Relaxed crystal structures

CsHg2Tl9 (I41/amd), relaxed in r2SCAN:
{"group": "I4_1/amd", "origin": 2, "cell": {"a": 13.278, "c": 8.75}, "sites": [["Cs", "4a", 0, 0.75, 0.125], ["Hg", "8d", 0, 0, 0.5], ["Tl", "4b", 0, 0.25, 0.375], ["Tl", "32i", 0.1242, 0.0534, 0.1755]]}

Ba2Hg3Tl3 (R3m), relaxed in r2SCAN:
{"group": "R3m", "cell": {"a": 5.591, "c": 27.448}, "sites": [["Ba", "3a", 0, 0, 0], ["Ba", "3a", 0, 0, 0.4958], ["Hg", "3a", 0, 0, 0.1233], ["Hg", "3a", 0, 0, 0.3721], ["Hg", "3a", 0, 0, 0.8737], ["Tl", "3a", 0, 0, 0.2478], ["Tl", "3a", 0, 0, 0.6221], ["Tl", "3a", 0, 0, 0.7472]]}

CsHgTl4 (Pmma), relaxed in r2SCAN:
{"group": "Pmma", "cell": {"a": 8.93, "b": 4.983, "c": 9.481}, "sites": [["Cs", "2e", 0.25, 0, 0.3903], ["Hg", "2e", 0.25, 0, 0.7825], ["Tl", "2a", 0, 0, 0], ["Tl", "2f", 0.25, 0.5, 0.0581], ["Tl", "4j", 0.0596, 0.5, 0.7198]]}

CsHgTl4 (P-6m2), relaxed in r2SCAN:
{"group": "P-6m2", "cell": {"a": 6.852, "c": 5.178}, "sites": [["Cs", "1a", 0, 0, 0], ["Hg", "1c", "1/3", "2/3", 0], ["Tl", "1e", "2/3", "1/3", 0], ["Tl", "3k", 0.4978, 0.5022, 0.5]]}

Tl5Hg2Te5 (C2/m), relaxed in r2SCAN:
{"group": "C2/m", "cell": {"a": 15.685, "b": 4.676, "c": 12.255, "beta": 110.22}, "sites": [["Tl", "2a", 0, 0, 0], ["Tl", "4i", 0.1538, 0, 0.5549], ["Tl", "4i", 0.2306, 0, 0.8412], ["Hg", "4i", 0.4522, 0, 0.7159], ["Te", "2d", 0, 0.5, 0.5], ["Te", "4i", 0.1547, 0, 0.2912], ["Te", "4i", 0.3828, 0, 0.0916]]}

Hg2Tl7 (P-3m1), relaxed in r2SCAN:
{"group": "P-3m1", "cell": {"a": 5.515, "c": 10.022}, "sites": [["Hg", "2d", "1/3", "2/3", 0.1626], ["Tl", "1a", 0, 0, 0], ["Tl", "2c", 0, 0, 0.3318], ["Tl", "2d", "1/3", "2/3", 0.4829], ["Tl", "2d", "1/3", "2/3", 0.8343]]}

Hg2Tl7 (C2/m), relaxed in r2SCAN:
{"group": "C2/m", "cell": {"a": 5.507, "b": 11.68, "c": 8.594, "beta": 72.16}, "sites": [["Tl", "2a", 0, 0, 0], ["Tl", "4g", 0, 0.3221, 0], ["Hg", "4i", 0.3499, 0, 0.2973], ["Tl", "8j", 0.3238, 0.3478, 0.3529]]}

CsHgTl (C2/m), relaxed in r2SCAN:
{"group": "C2/m", "cell": {"a": 13.993, "b": 4.945, "c": 8.933, "beta": 127.82}, "sites": [["Cs", "4i", 0.0772, 0, 0.2982], ["Hg", "4i", 0.3697, 0, 0.3053], ["Tl", "4i", 0.2846, 0, 0.8928]]}

CsHgTl (Pnma), relaxed in r2SCAN:
{"group": "Pnma", "cell": {"a": 8.949, "b": 5.556, "c": 9.24}, "sites": [["Cs", "4c", 0.0206, 0.25, 0.6673], ["Tl", "4c", 0.1493, 0.25, 0.0646], ["Hg", "4c", 0.8139, 0.25, 0.1179]]}

Ba2Hg3Tl3 (P-6m2), relaxed in r2SCAN:
{"group": "P-6m2", "cell": {"a": 7.554, "c": 5.207}, "sites": [["Ba", "1c", "1/3", "2/3", 0], ["Ba", "1f", "2/3", "1/3", 0.5], ["Hg", "3j", 0.8525, 0.1475, 0], ["Tl", "3k", 0.1429, 0.8571, 0.5]]}

Ba2Hg3Tl3 (Amm2), no spin, relaxed in r2SCAN:
{"group": "Amm2", "cell": {"a": 5.218, "b": 7.677, "c": 12.802}, "sites": [["Ba", "2a", 0, 0, 0.3333], ["Ba", "2b", 0.5, 0, 0.6514], ["Hg", "2a", 0, 0, 0.8392], ["Hg", "4d", 0, 0.2163, 0.0676], ["Tl", "2b", 0.5, 0, 0.1387], ["Tl", "4e", 0.5, 0.2093, 0.9157]]}
